Relaxed surfaces of CuNi2Se6 (Pbca)

Miller indices refer to the conventional cell with roughly a = 18.0 Å, b = 6.0 Å, c = 6.0 Å. A slab's termination, or an adsorbate's site, needn't be the most stable one. Unless it was free, the lattice is the bulk crystal's, which may come from another functional.

A (001) slab (8 Cu, 16 Ni and 48 Se atoms), relaxed in r2SCAN:
72
Lattice="6.0662 0 0 0 18.1546 0 0 0 24.6588" pbc="T T F"
Se 0.796 3.772 7.124
Se 3.829 5.306 7.124
Se 0.761 9.827 7.068
Se 3.838 11.441 7.055
Se 0.805 15.791 7.055
Se 3.794 17.405 7.068
Cu 3.024 9.233 7.918
Ni 6.043 12.021 7.947
Ni 3.01 15.211 7.947
Cu 6.057 17.999 7.918
Ni 3.047 3.12 7.962
Ni 0.013 5.958 7.962
Se 2.367 0.704 8.283
Se 5.4 8.374 8.283
Se 5.396 2.34 8.355
Se 2.363 6.738 8.356
Se 2.366 12.793 8.362
Se 5.399 14.439 8.362
Se 5.328 11.437 10.144
Se 2.295 15.795 10.144
Se 2.299 3.723 10.166
Se 5.332 5.355 10.166
Se 2.32 9.809 10.206
Se 5.353 17.423 10.206
Cu 2.975 0.025 10.764
Ni 6.007 3.022 10.787
Ni 2.974 6.055 10.787
Cu 6.008 9.052 10.764
Ni 3.014 12.13 10.82
Ni 6.047 15.102 10.82
Se 0.633 0.709 11.487
Se 3.711 2.362 11.519
Se 0.678 6.715 11.519
Se 3.666 8.368 11.487
Se 0.672 12.797 11.505
Se 3.705 14.435 11.505
Se 3.711 11.439 13.139
Se 0.678 15.792 13.139
Se 0.672 3.719 13.153
Se 3.705 5.358 13.153
Se 0.633 9.786 13.171
Se 3.666 17.446 13.171
Ni 3.014 3.053 13.839
Ni 6.047 6.025 13.839
Cu 2.975 9.103 13.895
Ni 6.007 12.099 13.872
Ni 2.974 15.133 13.872
Cu 6.008 18.129 13.895
Se 2.32 0.732 14.453
Se 5.328 2.359 14.515
Se 2.295 6.718 14.515
Se 5.353 8.346 14.453
Se 2.299 12.8 14.493
Se 5.332 14.432 14.493
Se 2.366 3.716 16.297
Se 5.399 5.361 16.297
Se 5.396 11.417 16.303
Se 2.363 15.815 16.303
Se 2.367 9.781 16.376
Se 5.4 17.451 16.376
Cu 3.024 0.155 16.741
Ni 6.043 2.944 16.712
Ni 3.01 6.133 16.712
Cu 6.057 8.922 16.741
Ni 3.047 12.197 16.696
Ni 0.013 15.035 16.696
Se 0.796 12.849 17.534
Se 3.829 14.383 17.534
Se 0.761 0.749 17.591
Se 3.838 2.364 17.603
Se 0.805 6.713 17.603
Se 3.794 8.328 17.591

A (001) slab with H added as an adsorbate (8 Cu, 1 H, 16 Ni and 48 Se atoms, net moment 0.7 μB), relaxed in r2SCAN with the first 36 atoms held:
73
Lattice="6.0662 0 0 0 18.1546 0 0 0 24.6588" pbc="T T F"
Se 0.761 9.827 5.818
Se 3.838 11.441 5.805
Se 0.805 15.791 5.805
Se 3.794 17.405 5.818
Se 0.796 3.772 5.874
Se 3.829 5.306 5.874
Ni 3.047 3.12 6.712
Ni 0.013 5.958 6.712
Cu 3.024 9.233 6.668
Ni 6.043 12.021 6.697
Ni 3.01 15.211 6.697
Cu 6.057 17.999 6.668
Se 2.367 0.704 7.033
Se 5.4 8.374 7.033
Se 5.396 2.34 7.105
Se 2.363 6.738 7.106
Se 2.366 12.793 7.112
Se 5.399 14.439 7.112
Se 2.299 3.723 8.916
Se 5.332 5.355 8.916
Se 5.328 11.437 8.894
Se 2.295 15.795 8.894
Se 2.32 9.809 8.956
Se 5.353 17.423 8.956
Cu 2.975 0.025 9.514
Ni 6.007 3.022 9.537
Ni 2.974 6.055 9.537
Cu 6.008 9.052 9.514
Ni 3.014 12.13 9.57
Ni 6.047 15.102 9.57
Se 0.633 0.709 10.237
Se 3.666 8.368 10.237
Se 3.711 2.362 10.269
Se 0.678 6.715 10.269
Se 0.672 12.797 10.255
Se 3.705 14.435 10.255
Se 0.67 3.72 11.909
Se 3.707 5.359 11.903
Se 0.635 9.787 11.922
Se 3.712 11.441 11.889
Se 0.683 15.783 11.884
Se 3.676 17.449 11.923
Ni 3.023 3.057 12.601
Ni 6.046 6.026 12.585
Ni 6.008 12.098 12.622
Ni 2.979 15.131 12.617
Cu 2.972 9.106 12.65
Cu 6.014 18.13 12.656
Se 2.319 0.73 13.194
Se 5.349 8.349 13.2
Se 2.301 12.799 13.244
Se 5.335 14.43 13.239
Se 5.344 2.371 13.294
Se 2.292 6.72 13.261
Se 2.351 3.716 14.999
Se 5.397 5.363 15.046
Se 2.366 9.781 15.127
Se 5.394 11.417 15.057
Se 2.359 15.818 15.054
Se 5.396 17.45 15.098
Ni 3.051 12.201 15.446
Ni 0.019 15.033 15.44
Cu 3.002 0.177 15.488
Ni 6.03 2.998 15.515
Ni 2.993 6.127 15.456
Cu 6.055 8.914 15.49
Se 0.723 0.767 16.324
Se 3.798 2.386 16.349
Se 3.786 8.317 16.337
Se 0.798 12.85 16.285
Se 3.831 14.388 16.282
Se 0.799 6.715 16.358
H 0.238 3.371 16.881

A (001) slab with H added as an adsorbate (8 Cu, 1 H, 16 Ni and 48 Se atoms, net moment 0.5 μB), relaxed in r2SCAN with the first 36 atoms held:
73
Lattice="6.0662 0 0 0 18.1546 0 0 0 24.6588" pbc="T T F"
Se 0.761 9.827 5.818
Se 3.838 11.441 5.805
Se 0.805 15.791 5.805
Se 3.794 17.405 5.818
Se 0.796 3.772 5.874
Se 3.829 5.306 5.874
Ni 3.047 3.12 6.712
Ni 0.013 5.958 6.712
Cu 3.024 9.233 6.668
Ni 6.043 12.021 6.697
Ni 3.01 15.211 6.697
Cu 6.057 17.999 6.668
Se 2.367 0.704 7.033
Se 5.4 8.374 7.033
Se 5.396 2.34 7.105
Se 2.363 6.738 7.106
Se 2.366 12.793 7.112
Se 5.399 14.439 7.112
Se 2.299 3.723 8.916
Se 5.332 5.355 8.916
Se 5.328 11.437 8.894
Se 2.295 15.795 8.894
Se 2.32 9.809 8.956
Se 5.353 17.423 8.956
Cu 2.975 0.025 9.514
Ni 6.007 3.022 9.537
Ni 2.974 6.055 9.537
Cu 6.008 9.052 9.514
Ni 3.014 12.13 9.57
Ni 6.047 15.102 9.57
Se 0.633 0.709 10.237
Se 3.666 8.368 10.237
Se 3.711 2.362 10.269
Se 0.678 6.715 10.269
Se 0.672 12.797 10.255
Se 3.705 14.435 10.255
Se 0.66 3.717 11.911
Se 3.693 5.364 11.905
Se 0.627 9.81 11.922
Se 3.708 11.466 11.899
Se 0.708 15.793 11.921
Se 3.67 17.409 11.978
Ni 3.019 15.114 12.517
Ni 2.994 3.046 12.601
Ni 6.035 6.039 12.585
Cu 2.964 9.133 12.647
Ni 5.999 12.131 12.627
Cu 6.008 18.131 12.679
Se 5.34 8.367 13.195
Se 2.315 12.874 13.24
Se 2.311 0.694 13.261
Se 5.306 2.368 13.274
Se 2.283 6.739 13.254
Se 5.319 14.479 13.29
H 2.654 15.585 13.97
Se 5.374 5.403 15.035
Se 5.37 11.438 15.028
Se 2.335 3.757 15.051
Se 2.341 9.817 15.124
Se 5.35 17.494 15.168
Ni 3.014 12.237 15.446
Ni 6.003 3.002 15.466
Ni 2.983 6.169 15.457
Cu 6.031 8.954 15.484
Cu 2.968 0.241 15.591
Ni 5.998 15.064 15.553
Se 2.221 15.943 15.723
Se 0.779 6.751 16.346
Se 3.767 8.363 16.341
Se 0.75 12.857 16.281
Se 0.685 0.831 16.375
Se 3.809 2.449 16.397
Se 3.835 14.323 16.44

A (001) slab with H added as an adsorbate (8 Cu, 1 H, 16 Ni and 48 Se atoms, net moment 0.3 μB), relaxed in r2SCAN with the first 36 atoms held:
73
Lattice="6.0662 0 0 0 18.1546 0 0 0 24.6588" pbc="T T F"
Se 0.761 9.827 5.818
Se 3.838 11.441 5.805
Se 0.805 15.791 5.805
Se 3.794 17.405 5.818
Se 0.796 3.772 5.874
Se 3.829 5.306 5.874
Ni 3.047 3.12 6.712
Ni 0.013 5.958 6.712
Cu 3.024 9.233 6.668
Ni 6.043 12.021 6.697
Ni 3.01 15.211 6.697
Cu 6.057 17.999 6.668
Se 2.367 0.704 7.033
Se 5.4 8.374 7.033
Se 5.396 2.34 7.105
Se 2.363 6.738 7.106
Se 2.366 12.793 7.112
Se 5.399 14.439 7.112
Se 2.299 3.723 8.916
Se 5.332 5.355 8.916
Se 5.328 11.437 8.894
Se 2.295 15.795 8.894
Se 2.32 9.809 8.956
Se 5.353 17.423 8.956
Cu 2.975 0.025 9.514
Ni 6.007 3.022 9.537
Ni 2.974 6.055 9.537
Cu 6.008 9.052 9.514
Ni 3.014 12.13 9.57
Ni 6.047 15.102 9.57
Se 0.633 0.709 10.237
Se 3.666 8.368 10.237
Se 3.711 2.362 10.269
Se 0.678 6.715 10.269
Se 0.672 12.797 10.255
Se 3.705 14.435 10.255
Se 0.663 3.742 11.909
Se 3.695 5.392 11.92
Se 3.704 11.423 11.943
Se 0.672 15.794 11.884
Se 3.658 17.452 11.924
Se 0.662 9.805 12.01
Cu 3.016 9.034 12.467
Ni 3.001 3.074 12.587
Ni 6.034 6.052 12.604
Ni 2.961 15.134 12.624
Cu 5.996 18.146 12.636
Ni 6.009 12.111 12.659
Se 2.303 0.745 13.191
Se 5.318 14.445 13.239
Se 5.311 2.379 13.263
Se 2.295 6.777 13.298
Se 5.358 8.387 13.303
Se 2.298 12.797 13.301
Se 5.36 11.47 15.041
Se 2.322 15.853 15.044
Se 2.326 3.705 15.052
Se 5.36 5.364 15.052
Se 5.364 17.477 15.113
Ni 6.035 15.099 15.435
Cu 2.987 0.17 15.487
Ni 6.009 2.938 15.469
Ni 2.957 6.064 15.478
Cu 0.241 9.039 15.459
Ni 3.013 12.256 15.544
Se 0.726 0.762 16.349
Se 0.777 6.729 16.334
Se 0.704 12.929 16.309
Se 3.796 14.449 16.295
Se 3.809 2.365 16.364
Se 3.852 8.319 16.404
Se 2.203 10.094 16.371
H 3.825 8.085 17.862

A (001) slab with CO added as an adsorbate (1 C, 8 Cu, 16 Ni, 1 O and 48 Se atoms), relaxed in r2SCAN with the first 36 atoms held:
74
Lattice="6.0662 0 0 0 18.1546 0 0 0 24.6588" pbc="T T F"
Se 0.761 9.827 5.818
Se 3.838 11.441 5.805
Se 0.805 15.791 5.805
Se 3.794 17.405 5.818
Se 0.796 3.772 5.874
Se 3.829 5.306 5.874
Ni 3.047 3.12 6.712
Ni 0.013 5.958 6.712
Cu 3.024 9.233 6.668
Ni 6.043 12.021 6.697
Ni 3.01 15.211 6.697
Cu 6.057 17.999 6.668
Se 2.367 0.704 7.033
Se 5.4 8.374 7.033
Se 5.396 2.34 7.105
Se 2.363 6.738 7.106
Se 2.366 12.793 7.112
Se 5.399 14.439 7.112
Se 2.299 3.723 8.916
Se 5.332 5.355 8.916
Se 5.328 11.437 8.894
Se 2.295 15.795 8.894
Se 2.32 9.809 8.956
Se 5.353 17.423 8.956
Cu 2.975 0.025 9.514
Ni 6.007 3.022 9.537
Ni 2.974 6.055 9.537
Cu 6.008 9.052 9.514
Ni 3.014 12.13 9.57
Ni 6.047 15.102 9.57
Se 0.633 0.709 10.237
Se 3.666 8.368 10.237
Se 3.711 2.362 10.269
Se 0.678 6.715 10.269
Se 0.672 12.797 10.255
Se 3.705 14.435 10.255
Se 0.678 3.717 11.895
Se 3.701 5.361 11.933
Se 0.641 9.778 11.914
Se 3.711 11.442 11.878
Se 0.68 15.79 11.883
Se 3.67 17.44 11.916
Ni 3.015 3.046 12.582
Ni 0.008 6.022 12.602
Cu 2.978 9.079 12.644
Ni 6.008 12.101 12.608
Ni 2.976 15.132 12.612
Cu 6.009 18.122 12.64
Se 2.319 0.723 13.194
Se 5.35 8.342 13.187
Se 2.299 12.807 13.225
Se 5.332 14.431 13.236
Se 5.327 2.355 13.253
Se 2.327 6.685 13.356
Se 2.353 3.651 15.038
Se 5.429 5.352 14.975
Se 5.387 11.433 15.036
Se 2.359 15.807 15.048
Se 2.347 9.814 15.066
Se 5.401 17.427 15.114
Ni 6.057 2.91 15.445
Ni 3.04 12.209 15.428
Ni 0.015 15.028 15.439
Cu 3.019 0.117 15.479
Cu 6.016 8.98 15.467
Ni 3.043 6.06 15.682
Se 0.753 0.724 16.339
Se 3.846 2.312 16.337
Se 0.691 6.765 16.349
Se 0.796 12.85 16.278
Se 3.827 14.377 16.279
Se 3.766 8.458 16.371
C 3.376 5.572 17.444
O 3.509 5.343 18.546
